Relaxed structures from a DFT study of anatase TiO2 with 1 Gd for Ti and 1 F for O in 8 formula units; lowest arrangement found, stress-free

They can include metastable forms, forms that only their symmetry keeps from distorting, and reference structures, such as a clean host or a free molecule. Many lattices were held, and may come from another functional. Learned potentials proposed many of the starting structures, and made any amorphous part.

A crystal, started in the anatase structure (GdTi7O15F), relaxed in PBEsol with the lattice free:
{"group": "Cm", "cell": {"a": 7.547, "b": 7.613, "c": 10.096, "beta": 90.86}, "sites": [["F", "2a", 0.4977, 0, 0.2791], ["Gd", "2a", 0.4922, 0.5, 0.0004], ["O", "2a", 0.0179, 0, 0.7702], ["O", "2a", 0.0304, 0.5, 0.779], ["O", "2a", 0.2013, 0.5, 0.0734], ["O", "2a", 0.2373, 0, 0.4601], ["O", "2a", 0.2679, 0.5, 0.46], ["O", "2a", 0.2823, 0, 0.076], ["O", "2a", 0.4954, 0.5, 0.2259], ["O", "4b", 0.0037, 0.2627, 0.5373], ["O", "4b", 0.2472, 0.2498, 0.3005], ["O", "4b", 0.2577, 0.2463, 0.6928], ["O", "4b", 0.4675, 0.2362, 0.9259], ["Ti", "2a", 0.2381, 0, 0.2644], ["Ti", "2a", 0.2557, 0.5, 0.2695], ["Ti", "2a", 0.4945, 0, 0.9732], ["Ti", "4b", 0.007, 0.2478, 0.7353], ["Ti", "4b", 0.2531, 0.248, 0.4995]]}

A crystal, started in the anatase structure (GdTi7O15F), relaxed in r2SCAN+rVV10 with the lattice free:
{"group": "Cm", "cell": {"a": 7.545, "b": 7.612, "c": 10.113, "beta": 90.99}, "sites": [["F", "2a", 0.4975, 0, 0.2816], ["Gd", "2a", 0.4912, 0.5, 0.0003], ["O", "2a", 0.0178, 0, 0.7693], ["O", "2a", 0.0331, 0.5, 0.7789], ["O", "2a", 0.1994, 0.5, 0.0743], ["O", "2a", 0.2348, 0, 0.46], ["O", "2a", 0.2702, 0.5, 0.4601], ["O", "2a", 0.2826, 0, 0.0765], ["O", "2a", 0.4951, 0.5, 0.2258], ["O", "4b", 0.0041, 0.265, 0.5371], ["O", "4b", 0.2472, 0.2498, 0.3006], ["O", "4b", 0.2585, 0.2451, 0.6924], ["O", "4b", 0.4664, 0.236, 0.9254], ["Ti", "2a", 0.238, 0, 0.2646], ["Ti", "2a", 0.2558, 0.5, 0.2698], ["Ti", "2a", 0.4936, 0, 0.9731], ["Ti", "4b", 0.0076, 0.2482, 0.735], ["Ti", "4b", 0.2532, 0.2479, 0.4995]]}

A crystal, started in the anatase structure (GdTi7O15F), relaxed in LDA with the lattice free:
{"group": "Cm", "cell": {"a": 7.482, "b": 7.54, "c": 10.026, "beta": 91.04}, "sites": [["F", "2a", 0.4973, 0, 0.2799], ["Gd", "2a", 0.4911, 0.5, 0.0004], ["O", "2a", 0.0218, 0, 0.7709], ["O", "2a", 0.0358, 0.5, 0.7799], ["O", "2a", 0.2, 0.5, 0.074], ["O", "2a", 0.2371, 0, 0.4601], ["O", "2a", 0.2689, 0.5, 0.4603], ["O", "2a", 0.2813, 0, 0.0762], ["O", "2a", 0.4948, 0.5, 0.2257], ["O", "4b", 0.0045, 0.2636, 0.5375], ["O", "4b", 0.2468, 0.2499, 0.3004], ["O", "4b", 0.2591, 0.2461, 0.6926], ["O", "4b", 0.4616, 0.236, 0.925], ["Ti", "2a", 0.2381, 0, 0.2643], ["Ti", "2a", 0.2552, 0.5, 0.269], ["Ti", "2a", 0.4931, 0, 0.9729], ["Ti", "4b", 0.0087, 0.2481, 0.7353], ["Ti", "4b", 0.2534, 0.2482, 0.4994]]}
